Relaxed structures from a DFT study of an adlayer of atomic P on Al/Ni-terminated NiAl(110)

They can include metastable forms and reference structures, such as a clean host or a free molecule. Learned potentials proposed many of the starting structures, and made any amorphous part.

A slab (Al32Ni32P), relaxed in rev-vdW-DF2 with the first 32 atoms held:
65
Lattice="9.9787 0 0 -3.3262 9.408 0 0 0 22.5" pbc="T T F"
Ni 0 0 6
Al 2.495 0 6
Ni 4.989 0 6
Al 7.484 0 6
Al -0.832 2.352 6
Ni 1.663 2.352 6
Al 4.158 2.352 6
Ni 6.652 2.352 6
Ni -1.663 4.704 6
Al 0.832 4.704 6
Ni 3.326 4.704 6
Al 5.821 4.704 6
Al -2.495 7.056 6
Ni 0 7.056 6
Al 2.495 7.056 6
Ni 4.989 7.056 6
Al 0.832 1.176 8.037
Ni 3.326 1.176 8.037
Al 5.821 1.176 8.037
Ni 8.316 1.176 8.037
Ni 0 3.528 8.037
Al 2.495 3.528 8.037
Ni 4.989 3.528 8.037
Al 7.484 3.528 8.037
Al -0.832 5.88 8.037
Ni 1.663 5.88 8.037
Al 4.158 5.88 8.037
Ni 6.653 5.88 8.037
Ni -1.663 8.232 8.037
Al 0.832 8.232 8.037
Ni 3.326 8.232 8.037
Al 5.821 8.232 8.037
Al 2.487 0.005 10.039
Ni 4.974 0 10.024
Al 0.838 4.713 10.04
Ni 3.341 4.702 10.023
Al 5.828 4.698 10.039
Ni 4.995 7.041 10.023
Ni -0.006 7.069 10.023
Al 2.495 7.056 10.035
Al 4.151 9.398 10.039
Ni 0.003 0.013 10.051
Ni 1.651 2.344 10.051
Al 4.158 2.352 10.051
Ni 6.664 2.36 10.051
Ni 8.312 4.69 10.051
Al -2.495 7.056 10.051
Al -0.832 2.352 10.17
Ni 3.303 1.17 11.966
Ni 5.011 3.532 11.966
Ni 1.693 5.923 11.965
Ni 6.654 5.857 11.966
Ni 3.295 8.188 11.965
Ni -1.666 8.253 11.966
Ni 8.155 0.948 12.109
Ni 0.16 3.755 12.113
Al 0.837 1.172 12.184
Al 5.758 1.16 12.162
Al 2.558 3.545 12.161
Al 7.478 3.532 12.184
Al -0.837 5.946 12.162
Al 4.167 5.874 12.172
Al 0.823 8.239 12.172
Al 5.826 8.166 12.162
P -0.832 2.351 13.53

A slab (Al32Ni32P), relaxed in rev-vdW-DF2 with the first 32 atoms held:
65
Lattice="9.9787 0 0 -3.3262 9.408 0 0 0 22.5" pbc="T T F"
Ni 0 0 6
Al 2.495 0 6
Ni 4.989 0 6
Al 7.484 0 6
Al -0.832 2.352 6
Ni 1.663 2.352 6
Al 4.158 2.352 6
Ni 6.652 2.352 6
Ni -1.663 4.704 6
Al 0.832 4.704 6
Ni 3.326 4.704 6
Al 5.821 4.704 6
Al -2.495 7.056 6
Ni 0 7.056 6
Al 2.495 7.056 6
Ni 4.989 7.056 6
Al 0.832 1.176 8.037
Ni 3.326 1.176 8.037
Al 5.821 1.176 8.037
Ni 8.316 1.176 8.037
Ni 0 3.528 8.037
Al 2.495 3.528 8.037
Ni 4.989 3.528 8.037
Al 7.484 3.528 8.037
Al -0.832 5.88 8.037
Ni 1.663 5.88 8.037
Al 4.158 5.88 8.037
Ni 6.653 5.88 8.037
Ni -1.663 8.232 8.037
Al 0.832 8.232 8.037
Ni 3.326 8.232 8.037
Al 5.821 8.232 8.037
Ni 1.663 2.352 10.043
Ni -1.64 4.736 10.016
Al 0.863 4.712 10.03
Al 2.498 7.023 10.03
Al -2.498 7.089 10.03
Ni -0.001 7.056 10.017
Ni 4.989 7.056 10.042
Al -0.864 9.4 10.031
Ni 1.64 9.375 10.017
Al 7.469 0.006 10.092
Ni 9.934 0.032 10.056
Al 4.168 2.34 10.093
Ni 6.652 2.352 10.058
Al 9.137 2.364 10.093
Ni 3.372 4.671 10.058
Al 5.836 4.698 10.092
Ni 3.226 1.099 11.955
Ni 0.101 3.606 11.955
Ni 1.698 5.855 11.975
Ni 6.692 6 11.956
Ni 3.287 8.111 11.955
Ni -1.699 8.257 11.977
Al 5.677 0.974 12.12
Ni 8.208 1.251 12.102
Ni 5.097 3.453 12.102
Al 7.628 3.731 12.121
Al 0.774 1.199 12.165
Al 2.552 3.504 12.165
Al 4.198 5.833 12.165
Al -0.79 5.938 12.176
Al 0.79 8.174 12.176
Al 5.78 8.279 12.165
P 6.654 2.351 13.685

A slab (Al32Ni32P4), relaxed in rev-vdW-DF2 with the first 32 atoms held:
68
Lattice="9.9787 0 0 -3.3262 9.408 0 0 0 22.5" pbc="T T F"
Ni 0 0 6
Al 2.495 0 6
Ni 4.989 0 6
Al 7.484 0 6
Al -0.832 2.352 6
Ni 1.663 2.352 6
Al 4.158 2.352 6
Ni 6.652 2.352 6
Ni -1.663 4.704 6
Al 0.832 4.704 6
Ni 3.326 4.704 6
Al 5.821 4.704 6
Al -2.495 7.056 6
Ni 0 7.056 6
Al 2.495 7.056 6
Ni 4.989 7.056 6
Al 0.832 1.176 8.037
Ni 3.326 1.176 8.037
Al 5.821 1.176 8.037
Ni 8.316 1.176 8.037
Ni 0 3.528 8.037
Al 2.495 3.528 8.037
Ni 4.989 3.528 8.037
Al 7.484 3.528 8.037
Al -0.832 5.88 8.037
Ni 1.663 5.88 8.037
Al 4.158 5.88 8.037
Ni 6.653 5.88 8.037
Ni -1.663 8.232 8.037
Al 0.832 8.232 8.037
Ni 3.326 8.232 8.037
Al 5.821 8.232 8.037
Al 7.484 0 10.02
Al 4.157 2.352 10.02
Al 0.831 4.704 10.02
Al -2.495 7.056 10.02
Ni 0.02 0.03 10.064
Al 2.494 0 10.08
Ni 1.642 2.323 10.064
Al -0.832 2.352 10.081
Ni 6.673 2.382 10.064
Ni 3.347 4.734 10.064
Al 5.821 4.704 10.081
Ni 8.294 4.675 10.064
Ni 4.968 7.027 10.064
Ni 0.021 7.086 10.064
Al 2.494 7.056 10.08
Ni 1.642 9.379 10.064
Ni 8.269 1.113 12.029
Ni 3.369 1.24 12.028
Ni 4.943 3.465 12.028
Ni 0.044 3.593 12.029
Ni 1.618 5.818 12.028
Ni 6.697 5.945 12.029
Ni -1.709 8.17 12.028
Ni 3.369 8.296 12.028
Al 5.819 1.177 12.123
Al 2.493 3.529 12.123
Al -0.833 5.881 12.123
Al 5.82 8.233 12.123
Al 0.83 1.177 12.257
Al 7.483 3.529 12.256
Al 4.157 5.881 12.257
Al 0.83 8.233 12.257
P 2.493 0.001 13.68
P 9.146 2.353 13.679
P 5.82 4.704 13.679
P 2.494 7.057 13.68

A slab (Al32Ni32P4), relaxed in rev-vdW-DF2 with the first 32 atoms held:
68
Lattice="9.9787 0 0 -3.3262 9.408 0 0 0 22.5" pbc="T T F"
Ni 0 0 6
Al 2.495 0 6
Ni 4.989 0 6
Al 7.484 0 6
Al -0.832 2.352 6
Ni 1.663 2.352 6
Al 4.158 2.352 6
Ni 6.652 2.352 6
Ni -1.663 4.704 6
Al 0.832 4.704 6
Ni 3.326 4.704 6
Al 5.821 4.704 6
Al -2.495 7.056 6
Ni 0 7.056 6
Al 2.495 7.056 6
Ni 4.989 7.056 6
Al 0.832 1.176 8.037
Ni 3.326 1.176 8.037
Al 5.821 1.176 8.037
Ni 8.316 1.176 8.037
Ni 0 3.528 8.037
Al 2.495 3.528 8.037
Ni 4.989 3.528 8.037
Al 7.484 3.528 8.037
Al -0.832 5.88 8.037
Ni 1.663 5.88 8.037
Al 4.158 5.88 8.037
Ni 6.653 5.88 8.037
Ni -1.663 8.232 8.037
Al 0.832 8.232 8.037
Ni 3.326 8.232 8.037
Al 5.821 8.232 8.037
Al 4.156 2.349 10.004
Al 9.146 2.353 10.004
Al -2.493 7.059 10.005
Al 2.496 7.055 10.004
Ni -0.001 0.002 10.062
Al 2.494 0 10.068
Al 7.484 0 10.083
Ni 1.661 2.353 10.062
Ni 6.65 2.352 10.067
Ni -1.664 4.706 10.067
Al 0.832 4.704 10.083
Ni 3.327 4.702 10.067
Al 5.821 4.705 10.099
Ni 0.002 7.056 10.062
Ni 4.991 7.056 10.067
Ni 1.664 9.406 10.062
Ni 3.373 1.243 12.012
Ni 8.377 1.278 12.019
Ni -0.078 3.437 12.018
Ni 4.897 3.4 12.027
Ni 1.739 5.972 12.019
Ni 6.744 6.009 12.031
Ni 3.265 8.129 12.018
Ni -1.712 8.164 12.011
Al 0.841 1.171 12.203
Al 5.833 1.154 12.195
Al 2.468 3.531 12.195
Al 7.457 3.548 12.186
Al -0.804 5.879 12.195
Al 4.185 5.863 12.186
Al 0.823 8.239 12.203
Al 5.809 8.257 12.195
P 7.482 0.002 13.635
P 0.832 4.704 13.635
P 5.82 4.704 13.609
P 2.495 0.002 13.656

A slab (Al32Ni32P4), relaxed in rev-vdW-DF2 with the first 32 atoms held:
68
Lattice="9.9787 0 0 -3.3262 9.408 0 0 0 22.5" pbc="T T F"
Ni 0 0 6
Al 2.495 0 6
Ni 4.989 0 6
Al 7.484 0 6
Al -0.832 2.352 6
Ni 1.663 2.352 6
Al 4.158 2.352 6
Ni 6.652 2.352 6
Ni -1.663 4.704 6
Al 0.832 4.704 6
Ni 3.326 4.704 6
Al 5.821 4.704 6
Al -2.495 7.056 6
Ni 0 7.056 6
Al 2.495 7.056 6
Ni 4.989 7.056 6
Al 0.832 1.176 8.037
Ni 3.326 1.176 8.037
Al 5.821 1.176 8.037
Ni 8.316 1.176 8.037
Ni 0 3.528 8.037
Al 2.495 3.528 8.037
Ni 4.989 3.528 8.037
Al 7.484 3.528 8.037
Al -0.832 5.88 8.037
Ni 1.663 5.88 8.037
Al 4.158 5.88 8.037
Ni 6.653 5.88 8.037
Ni -1.663 8.232 8.037
Al 0.832 8.232 8.037
Ni 3.326 8.232 8.037
Al 5.821 8.232 8.037
Al 2.506 0.016 10.008
Ni 1.639 2.342 10.041
Al 4.152 2.343 10.008
Al 0.821 4.707 10.014
Al 5.808 4.685 10.027
Ni 1.662 9.382 10.041
Al 4.164 9.399 10.014
Ni 0.008 0.014 10.07
Ni 6.669 2.369 10.053
Al 9.14 2.362 10.091
Ni 3.337 4.726 10.053
Ni 8.283 4.711 10.095
Ni 5.007 7.027 10.095
Al -2.485 7.069 10.11
Ni 0.011 7.068 10.07
Al 2.507 7.053 10.091
Ni 3.34 1.195 11.941
Ni 8.271 1.076 12.022
Ni 4.938 3.455 11.997
Ni 0.025 3.648 12.038
Ni 1.585 5.805 12.022
Ni 3.431 8.295 12.038
Ni -1.524 8.428 12.035
Al 5.811 1.165 12.124
Al 2.488 3.515 12.124
Ni 6.536 5.714 12.074
Al 0.855 1.222 12.218
Al -0.862 5.928 12.178
Al 5.876 8.218 12.178
Al 0.868 8.269 12.218
Al 7.482 3.463 12.264
Al 4.098 5.856 12.264
P -2.451 7.117 13.619
P -0.81 2.329 13.66
P 2.466 7.068 13.661
P 5.702 4.534 13.775

A slab (Al32Ni32P4), relaxed in rev-vdW-DF2 with the first 32 atoms held:
68
Lattice="9.9787 0 0 -3.3262 9.408 0 0 0 22.5" pbc="T T F"
Ni 0 0 6
Al 2.495 0 6
Ni 4.989 0 6
Al 7.484 0 6
Al -0.832 2.352 6
Ni 1.663 2.352 6
Al 4.158 2.352 6
Ni 6.652 2.352 6
Ni -1.663 4.704 6
Al 0.832 4.704 6
Ni 3.326 4.704 6
Al 5.821 4.704 6
Al -2.495 7.056 6
Ni 0 7.056 6
Al 2.495 7.056 6
Ni 4.989 7.056 6
Al 0.832 1.176 8.037
Ni 3.326 1.176 8.037
Al 5.821 1.176 8.037
Ni 8.316 1.176 8.037
Ni 0 3.528 8.037
Al 2.495 3.528 8.037
Ni 4.989 3.528 8.037
Al 7.484 3.528 8.037
Al -0.832 5.88 8.037
Ni 1.663 5.88 8.037
Al 4.158 5.88 8.037
Ni 6.653 5.88 8.037
Ni -1.663 8.232 8.037
Al 0.832 8.232 8.037
Ni 3.326 8.232 8.037
Al 5.821 8.232 8.037
Ni 0.027 0.016 10.048
Al 7.475 0.015 10.028
Al -0.828 2.349 10.003
Ni 1.658 2.313 10.044
Al 4.167 2.365 10.018
Ni 6.672 2.386 10.038
Al 0.822 4.688 10.027
Al 5.808 4.704 10.019
Al -2.478 7.067 10.043
Ni 3.321 4.731 10.052
Ni 8.301 4.696 10.065
Ni 0.008 7.058 10.097
Al 2.487 7.067 10.104
Ni 4.964 7.053 10.054
Al -0.832 9.39 10.144
Ni 1.634 9.383 10.069
Ni 8.341 1.233 11.937
Ni -0.024 3.449 11.934
Ni 6.48 5.988 11.926
Ni 3.459 1.327 12.044
Ni 4.978 3.57 11.997
Ni 1.598 5.749 12.041
Al 5.862 1.233 12.13
Al 2.47 3.517 12.124
Al 5.742 8.311 12.148
Ni 3.377 8.39 12.068
Al 0.831 1.169 12.21
Al 7.51 3.516 12.245
Al -0.785 5.762 12.194
Ni -1.87 8.043 12.227
Al 0.806 8.244 12.216
Al 4.087 5.901 12.259
P 2.519 0.067 13.622
P 2.44 7.087 13.642
P 5.903 4.702 13.76
P 7.596 6.469 13.846

A slab (Al32Ni32P6), relaxed in rev-vdW-DF2 with the first 32 atoms held:
70
Lattice="9.9787 0 0 -3.3262 9.408 0 0 0 22.5" pbc="T T F"
Ni 0 0 6
Al 2.495 0 6
Ni 4.989 0 6
Al 7.484 0 6
Al -0.832 2.352 6
Ni 1.663 2.352 6
Al 4.158 2.352 6
Ni 6.652 2.352 6
Ni -1.663 4.704 6
Al 0.832 4.704 6
Ni 3.326 4.704 6
Al 5.821 4.704 6
Al -2.495 7.056 6
Ni 0 7.056 6
Al 2.495 7.056 6
Ni 4.989 7.056 6
Al 0.832 1.176 8.037
Ni 3.326 1.176 8.037
Al 5.821 1.176 8.037
Ni 8.316 1.176 8.037
Ni 0 3.528 8.037
Al 2.495 3.528 8.037
Ni 4.989 3.528 8.037
Al 7.484 3.528 8.037
Al -0.832 5.88 8.037
Ni 1.663 5.88 8.037
Al 4.158 5.88 8.037
Ni 6.653 5.88 8.037
Ni -1.663 8.232 8.037
Al 0.832 8.232 8.037
Ni 3.326 8.232 8.037
Al 5.821 8.232 8.037
Al 2.514 0.027 9.983
Al 7.486 0.003 10.022
Al 4.141 2.329 10.033
Al 0.834 4.707 10.023
Al 5.841 4.732 9.983
Al 7.468 7.033 10.033
Ni 0.008 0.011 10.084
Ni 1.643 2.346 10.091
Al 9.142 2.345 10.088
Ni 6.66 2.364 10.085
Ni 3.335 4.715 10.084
Ni 8.317 4.683 10.091
Al 2.49 7.049 10.089
Ni 0.007 7.067 10.084
Ni 4.969 7.051 10.091
Ni 1.664 9.388 10.091
Ni 5.034 3.592 11.851
Ni -1.618 8.293 11.851
Ni 3.283 1.114 12.032
Ni 0.054 3.604 12.044
Ni 6.61 5.819 12.032
Ni 3.38 8.309 12.044
Ni 8.253 1.087 12.058
Ni 1.6 5.79 12.058
Al 0.811 1.189 12.248
Al 5.797 1.185 12.21
Al 2.512 3.507 12.21
Al 7.504 3.513 12.248
Al -0.856 5.889 12.21
Al 4.137 5.894 12.248
Al 0.851 8.216 12.248
Al 5.837 8.212 12.211
P 9.143 2.346 13.687
P 4.253 2.485 13.736
P 2.49 7.05 13.686
P -2.401 7.19 13.736
P 5.685 4.512 13.78
P -0.968 9.215 13.78

A slab (Al32Ni32P6), relaxed in rev-vdW-DF2 with the first 32 atoms held:
70
Lattice="9.9787 0 0 -3.3262 9.408 0 0 0 22.5" pbc="T T F"
Ni 0 0 6
Al 2.495 0 6
Ni 4.989 0 6
Al 7.484 0 6
Al -0.832 2.352 6
Ni 1.663 2.352 6
Al 4.158 2.352 6
Ni 6.652 2.352 6
Ni -1.663 4.704 6
Al 0.832 4.704 6
Ni 3.326 4.704 6
Al 5.821 4.704 6
Al -2.495 7.056 6
Ni 0 7.056 6
Al 2.495 7.056 6
Ni 4.989 7.056 6
Al 0.832 1.176 8.037
Ni 3.326 1.176 8.037
Al 5.821 1.176 8.037
Ni 8.316 1.176 8.037
Ni 0 3.528 8.037
Al 2.495 3.528 8.037
Ni 4.989 3.528 8.037
Al 7.484 3.528 8.037
Al -0.832 5.88 8.037
Ni 1.663 5.88 8.037
Al 4.158 5.88 8.037
Ni 6.653 5.88 8.037
Ni -1.663 8.232 8.037
Al 0.832 8.232 8.037
Ni 3.326 8.232 8.037
Al 5.821 8.232 8.037
Al 7.488 0.01 10.044
Al 4.154 2.342 10.046
Ni 1.674 2.366 10.049
Al 9.139 2.358 10.004
Al 0.823 4.696 10.043
Al 5.815 4.708 10.038
Al -2.487 7.064 10.045
Al 2.501 7.052 10.04
Al -0.823 9.402 10.005
Ni 6.642 9.393 10.049
Ni 5.007 0 10.095
Ni 6.635 2.352 10.095
Ni -1.67 4.721 10.095
Ni 3.316 4.69 10.11
Ni 0.007 7.038 10.095
Ni 5 7.07 10.111
Ni 3.292 1.112 11.995
Ni 8.351 1.238 11.993
Ni -0.045 3.476 11.994
Ni 4.947 3.56 12.032
Ni 1.699 5.847 12.029
Ni 6.608 5.909 12.03
Ni 3.369 8.207 12.033
Ni -1.615 8.286 11.996
Al 0.832 1.176 12.103
Al 5.821 1.177 12.237
Al 7.493 3.523 12.217
Al -0.834 5.88 12.235
Al 0.827 8.235 12.216
Al 2.458 3.474 12.255
Al 4.155 5.881 12.293
Al 5.858 8.285 12.255
P 7.529 0.097 13.728
P 4.115 2.26 13.727
P 0.756 4.632 13.728
P -2.423 7.127 13.726
P 5.909 4.642 13.791
P 2.412 7.111 13.789

A slab (Al32Ni32P6), relaxed in rev-vdW-DF2 with the first 32 atoms held:
70
Lattice="9.9787 0 0 -3.3262 9.408 0 0 0 22.5" pbc="T T F"
Ni 0 0 6
Al 2.495 0 6
Ni 4.989 0 6
Al 7.484 0 6
Al -0.832 2.352 6
Ni 1.663 2.352 6
Al 4.158 2.352 6
Ni 6.652 2.352 6
Ni -1.663 4.704 6
Al 0.832 4.704 6
Ni 3.326 4.704 6
Al 5.821 4.704 6
Al -2.495 7.056 6
Ni 0 7.056 6
Al 2.495 7.056 6
Ni 4.989 7.056 6
Al 0.832 1.176 8.037
Ni 3.326 1.176 8.037
Al 5.821 1.176 8.037
Ni 8.316 1.176 8.037
Ni 0 3.528 8.037
Al 2.495 3.528 8.037
Ni 4.989 3.528 8.037
Al 7.484 3.528 8.037
Al -0.832 5.88 8.037
Ni 1.663 5.88 8.037
Al 4.158 5.88 8.037
Ni 6.653 5.88 8.037
Ni -1.663 8.232 8.037
Al 0.832 8.232 8.037
Ni 3.326 8.232 8.037
Al 5.821 8.232 8.037
Al -0.832 2.352 10.023
Al 4.157 2.352 10.023
Al -2.495 7.056 9.995
Al 2.494 7.056 9.995
Ni 4.964 0.006 10.087
Ni 9.954 0.006 10.086
Ni 1.663 2.352 10.113
Ni 6.652 2.352 10.113
Ni -1.638 4.698 10.087
Al 0.852 4.708 10.055
Ni 3.351 4.698 10.087
Al 5.841 4.708 10.055
Ni -0.001 7.056 10.066
Ni 4.989 7.057 10.065
Al -0.852 9.404 10.056
Al 4.137 9.405 10.056
Ni 3.326 1.234 12.029
Ni 8.315 1.234 12.029
Ni -0.001 3.472 12.026
Ni 4.988 3.472 12.027
Ni 1.745 5.939 11.986
Ni 6.735 5.94 11.986
Ni -1.747 8.172 11.985
Ni 3.243 8.172 11.985
Al -0.809 5.901 12.198
Al 4.181 5.901 12.198
Al 0.809 8.212 12.197
Al 5.798 8.212 12.197
Al 0.835 1.134 12.269
Al 5.825 1.134 12.268
Al 2.49 3.571 12.268
Al 7.48 3.571 12.268
P 0.834 4.826 13.709
P 5.823 4.826 13.709
P -0.834 9.284 13.708
P 4.155 9.284 13.708
P -0.831 2.354 13.801
P 4.16 2.353 13.801

A slab (Al32Ni32P8), relaxed in rev-vdW-DF2 with the first 32 atoms held:
72
Lattice="9.9787 0 0 -3.3262 9.408 0 0 0 22.5" pbc="T T F"
Ni 0 0 6
Al 2.495 0 6
Ni 4.989 0 6
Al 7.484 0 6
Al -0.832 2.352 6
Ni 1.663 2.352 6
Al 4.158 2.352 6
Ni 6.652 2.352 6
Ni -1.663 4.704 6
Al 0.832 4.704 6
Ni 3.326 4.704 6
Al 5.821 4.704 6
Al -2.495 7.056 6
Ni 0 7.056 6
Al 2.495 7.056 6
Ni 4.989 7.056 6
Al 0.832 1.176 8.037
Ni 3.326 1.176 8.037
Al 5.821 1.176 8.037
Ni 8.316 1.176 8.037
Ni 0 3.528 8.037
Al 2.495 3.528 8.037
Ni 4.989 3.528 8.037
Al 7.484 3.528 8.037
Al -0.832 5.88 8.037
Ni 1.663 5.88 8.037
Al 4.158 5.88 8.037
Ni 6.653 5.88 8.037
Ni -1.663 8.232 8.037
Al 0.832 8.232 8.037
Ni 3.326 8.232 8.037
Al 5.821 8.232 8.037
Al 2.495 0 10.022
Al 7.484 0 10.022
Al -0.832 2.352 10.021
Al 4.158 2.352 10.021
Al 0.832 4.704 10.022
Al 5.821 4.704 10.022
Al -2.495 7.056 10.021
Al 2.494 7.056 10.021
Ni 0 0 10.116
Ni 4.99 0 10.116
Ni 1.663 2.352 10.116
Ni 6.652 2.352 10.116
Ni -1.663 4.704 10.116
Ni 3.326 4.704 10.116
Ni 0 7.056 10.116
Ni 4.989 7.056 10.116
Ni 3.326 1.178 12.018
Ni 8.317 1.178 12.019
Ni -0.002 3.526 12.017
Ni 4.988 3.527 12.018
Ni 1.665 5.882 12.019
Ni 6.654 5.88 12.018
Ni -1.664 8.231 12.018
Ni 3.325 8.23 12.017
Al 0.832 1.176 12.244
Al 5.822 1.175 12.243
Al 2.494 3.529 12.244
Al 7.483 3.529 12.244
Al -0.83 5.879 12.244
Al 4.158 5.88 12.244
Al 0.83 8.233 12.243
Al 5.82 8.232 12.243
P 2.494 0 13.783
P -0.832 2.355 13.784
P 4.161 2.35 13.783
P 0.831 4.701 13.782
P 5.817 4.706 13.783
P -2.495 7.056 13.784
P 2.494 7.06 13.784
P 4.158 9.405 13.782

A slab (Al32Ni32P8), relaxed in rev-vdW-DF2 with the first 32 atoms held:
72
Lattice="9.9787 0 0 -3.3262 9.408 0 0 0 22.5" pbc="T T F"
Ni 0 0 6
Al 2.495 0 6
Ni 4.989 0 6
Al 7.484 0 6
Al -0.832 2.352 6
Ni 1.663 2.352 6
Al 4.158 2.352 6
Ni 6.652 2.352 6
Ni -1.663 4.704 6
Al 0.832 4.704 6
Ni 3.326 4.704 6
Al 5.821 4.704 6
Al -2.495 7.056 6
Ni 0 7.056 6
Al 2.495 7.056 6
Ni 4.989 7.056 6
Al 0.832 1.176 8.037
Ni 3.326 1.176 8.037
Al 5.821 1.176 8.037
Ni 8.316 1.176 8.037
Ni 0 3.528 8.037
Al 2.495 3.528 8.037
Ni 4.989 3.528 8.037
Al 7.484 3.528 8.037
Al -0.832 5.88 8.037
Ni 1.663 5.88 8.037
Al 4.158 5.88 8.037
Ni 6.653 5.88 8.037
Ni -1.663 8.232 8.037
Al 0.832 8.232 8.037
Ni 3.326 8.232 8.037
Al 5.821 8.232 8.037
Al 2.512 0.024 10.021
Al 7.501 0.025 10.021
Al 4.141 2.328 10.021
Al 9.13 2.328 10.021
Al 0.849 4.728 10.021
Al 5.838 4.729 10.021
Al 2.477 7.032 10.021
Al 7.467 7.031 10.021
Ni 1.656 2.357 10.114
Ni 6.645 2.357 10.114
Ni -1.656 4.699 10.114
Ni 3.334 4.699 10.114
Ni -0.007 7.061 10.114
Ni 4.982 7.061 10.114
Ni -3.319 9.403 10.114
Ni 1.671 9.403 10.113
Ni 0 3.527 11.908
Ni 4.989 3.528 11.908
Ni -1.663 8.23 11.908
Ni 3.327 8.233 11.908
Ni 3.327 1.177 12.088
Ni 8.316 1.176 12.088
Ni 1.663 5.88 12.089
Ni 6.654 5.88 12.089
Al 0.832 1.175 12.242
Al 5.821 1.176 12.242
Al 2.494 3.528 12.242
Al 7.484 3.528 12.242
Al -0.831 5.879 12.242
Al 4.158 5.88 12.242
Al 0.832 8.232 12.242
Al 5.821 8.232 12.242
P -0.723 2.508 13.806
P 4.268 2.509 13.807
P 0.721 4.548 13.806
P 5.711 4.548 13.806
P -2.383 7.212 13.807
P 2.606 7.212 13.806
P -0.941 9.252 13.806
P 4.049 9.252 13.806

A slab (Al32Ni32P8), relaxed in rev-vdW-DF2 with the first 32 atoms held:
72
Lattice="9.9787 0 0 -3.3262 9.408 0 0 0 22.5" pbc="T T F"
Ni 0 0 6
Al 2.495 0 6
Ni 4.989 0 6
Al 7.484 0 6
Al -0.832 2.352 6
Ni 1.663 2.352 6
Al 4.158 2.352 6
Ni 6.652 2.352 6
Ni -1.663 4.704 6
Al 0.832 4.704 6
Ni 3.326 4.704 6
Al 5.821 4.704 6
Al -2.495 7.056 6
Ni 0 7.056 6
Al 2.495 7.056 6
Ni 4.989 7.056 6
Al 0.832 1.176 8.037
Ni 3.326 1.176 8.037
Al 5.821 1.176 8.037
Ni 8.316 1.176 8.037
Ni 0 3.528 8.037
Al 2.495 3.528 8.037
Ni 4.989 3.528 8.037
Al 7.484 3.528 8.037
Al -0.832 5.88 8.037
Ni 1.663 5.88 8.037
Al 4.158 5.88 8.037
Ni 6.653 5.88 8.037
Ni -1.663 8.232 8.037
Al 0.832 8.232 8.037
Ni 3.326 8.232 8.037
Al 5.821 8.232 8.037
Al 4.166 2.334 10.015
Al -0.829 2.36 9.994
Al 0.832 4.739 10.003
Al 5.821 4.687 10.037
Al 2.471 7.028 10.025
Al 7.466 7.066 10.042
Ni 0.008 0.015 10.086
Al 2.505 0.025 10.056
Ni 1.656 2.343 10.084
Ni 6.676 2.346 10.101
Ni 3.36 4.696 10.118
Ni 8.296 4.714 10.077
Ni 4.965 7.033 10.105
Ni -0.017 7.097 10.099
Ni 1.657 9.392 10.138
Al 4.173 9.393 10.07
Ni 0.034 3.546 11.922
Ni 4.946 3.447 12.011
Ni 6.622 5.862 11.987
Ni 3.238 8.092 12.032
Ni -1.706 8.293 12.001
Ni 3.438 1.228 12.07
Ni 8.374 1.338 12.052
Al 2.448 3.545 12.123
Ni 1.655 5.814 12.094
Al 5.956 1.081 12.17
Al 0.842 1.18 12.217
Al 7.505 3.585 12.218
Al -0.944 5.977 12.155
Al 5.85 8.196 12.15
Al 4.149 5.816 12.281
Al 0.815 8.228 12.253
P 4.363 9.254 13.674
P -0.657 2.511 13.805
P 5.815 4.672 13.829
P 0.357 4.868 13.79
P 2.459 7.005 13.827
P -0.804 9.361 13.832
P 2.939 2.202 14.123
P 5.183 2.453 14.069

A slab (Al32Ni32P8), relaxed in rev-vdW-DF2 with the first 32 atoms held:
72
Lattice="9.9787 0 0 -3.3262 9.408 0 0 0 22.5" pbc="T T F"
Ni 0 0 6
Al 2.495 0 6
Ni 4.989 0 6
Al 7.484 0 6
Al -0.832 2.352 6
Ni 1.663 2.352 6
Al 4.158 2.352 6
Ni 6.652 2.352 6
Ni -1.663 4.704 6
Al 0.832 4.704 6
Ni 3.326 4.704 6
Al 5.821 4.704 6
Al -2.495 7.056 6
Ni 0 7.056 6
Al 2.495 7.056 6
Ni 4.989 7.056 6
Al 0.832 1.176 8.037
Ni 3.326 1.176 8.037
Al 5.821 1.176 8.037
Ni 8.316 1.176 8.037
Ni 0 3.528 8.037
Al 2.495 3.528 8.037
Ni 4.989 3.528 8.037
Al 7.484 3.528 8.037
Al -0.832 5.88 8.037
Ni 1.663 5.88 8.037
Al 4.158 5.88 8.037
Ni 6.653 5.88 8.037
Ni -1.663 8.232 8.037
Al 0.832 8.232 8.037
Ni 3.326 8.232 8.037
Al 5.821 8.232 8.037
Al 2.489 0.031 10.012
Al 4.167 2.342 10.047
Al 0.851 4.735 10.025
Al 5.842 4.687 9.995
Al 2.479 7.039 10.017
Al 7.471 7.057 10.021
Al 4.143 9.379 10.021
Ni 9.958 0.016 10.112
Ni 6.677 2.316 10.104
Al -0.821 2.359 10.104
Ni 1.663 2.38 10.124
Ni -1.625 4.69 10.095
Ni 3.316 4.696 10.09
Ni -0.023 7.073 10.094
Ni 4.988 7.053 10.071
Ni 1.669 9.405 10.133
Ni 8.258 0.999 12.04
Ni 5.102 3.527 11.974
Ni 6.646 5.824 11.964
Ni 3.213 8.181 11.995
Ni -1.702 8.336 11.974
Ni 3.272 1.149 12.089
Ni 0.113 3.792 12.103
Al 4.257 5.79 12.12
Ni 1.668 5.945 12.093
Al 0.745 1.276 12.232
Al 2.617 3.542 12.201
Al 7.516 3.514 12.182
Al -0.893 5.954 12.162
Al 5.821 8.17 12.222
Al 0.734 8.268 12.194
Al 5.798 1.148 12.264
P 4.266 2.429 13.734
P 9.086 2.446 13.686
P 7.496 7.008 13.717
P 2.251 0.069 13.8
P 1.151 4.537 13.947
P 4.052 9.263 13.877
P 3.418 7.059 14.011
P 1.194 6.806 14.22
